Relaxed surfaces of GeMgSc8K10S20 (P2)

Miller indices refer to the conventional cell with roughly a = 6.6 Å, b = 19.1 Å, c = 7.6 Å, beta = 106.8°. A slab's termination, or an adsorbate's site, needn't be the most stable one. Unless it was free, the lattice is the bulk crystal's, which may come from another functional.

A (10-1) slab (2 Ge, 20 K, 2 Mg, 40 S and 16 Sc atoms), relaxed in r2SCAN with the first 40 atoms held:
80
Lattice="8.4817 0 0 0 19.0857 0 0 0 24.604" pbc="T T F"
S 6.785 1.803 10.748
S 6.704 5.679 10.745
S 6.714 9.52 10.742
S 6.699 13.356 10.739
S 6.786 17.324 10.752
Sc 0 3.839 10.957
K 4.241 3.764 10.957
K 4.241 7.632 10.957
Sc 0 7.664 10.957
Sc 0 11.51 10.957
K 4.241 11.459 10.957
Mg 0 15.224 10.957
K 4.241 15.274 10.957
Ge 0 19.004 10.957
K 4.241 19.077 10.957
S 1.696 1.803 11.166
S 1.777 5.679 11.169
S 1.767 9.52 11.172
S 1.783 13.356 11.175
S 1.695 17.324 11.162
S 8.409 0.005 13.429
S 8.42 3.795 13.58
S 8.421 7.612 13.564
S 8.42 11.442 13.565
S 8.427 15.292 13.629
Sc 1.707 1.915 13.782
K 5.948 1.901 13.782
Sc 1.707 5.737 13.782
K 5.948 5.732 13.782
Sc 1.707 9.567 13.782
K 5.948 9.555 13.782
Sc 1.707 13.38 13.782
K 5.948 13.366 13.782
Sc 1.707 17.094 13.782
K 5.948 17.136 13.782
S 3.469 15.292 13.934
S 3.476 3.795 13.983
S 3.475 7.612 14
S 3.476 11.442 13.998
S 3.487 0.005 14.134
S 5.144 0 7.738
K 2.519 1.9 7.822
S 5.051 7.617 7.849
K 2.483 9.551 7.849
S 5.055 11.453 7.83
K 2.491 17.156 7.809
S 5.046 3.791 7.91
K 2.481 5.73 7.853
K 2.457 13.36 7.89
S 5.017 15.299 7.96
S 8.458 15.277 8.149
Sc 6.694 1.915 8.287
S 0.005 3.807 8.285
Sc 6.681 5.73 8.295
S 8.479 7.623 8.314
Sc 6.671 9.555 8.29
S 8.477 11.444 8.313
Sc 6.693 13.374 8.298
Sc 6.709 17.128 8.28
S 0.083 0.002 8.511
S 1.434 2.053 16.277
Ge 3.798 18.697 16.35
Sc 3.259 3.774 16.43
S 1.634 5.737 16.419
S 1.727 9.503 16.432
S 1.754 13.322 16.436
Mg 3.625 15.067 16.403
Sc 3.501 7.61 16.452
Sc 3.561 11.444 16.454
S 1.931 17.392 16.562
S 5.283 17.111 16.807
K 7.618 3.88 16.856
S 5.031 5.559 16.91
K 7.675 7.621 16.896
S 5.151 9.459 16.888
K 7.758 11.403 16.897
S 5.26 13.257 16.875
K 7.828 15.181 16.877
K 7.778 0.02 17.075
S 4.724 1.531 17.085
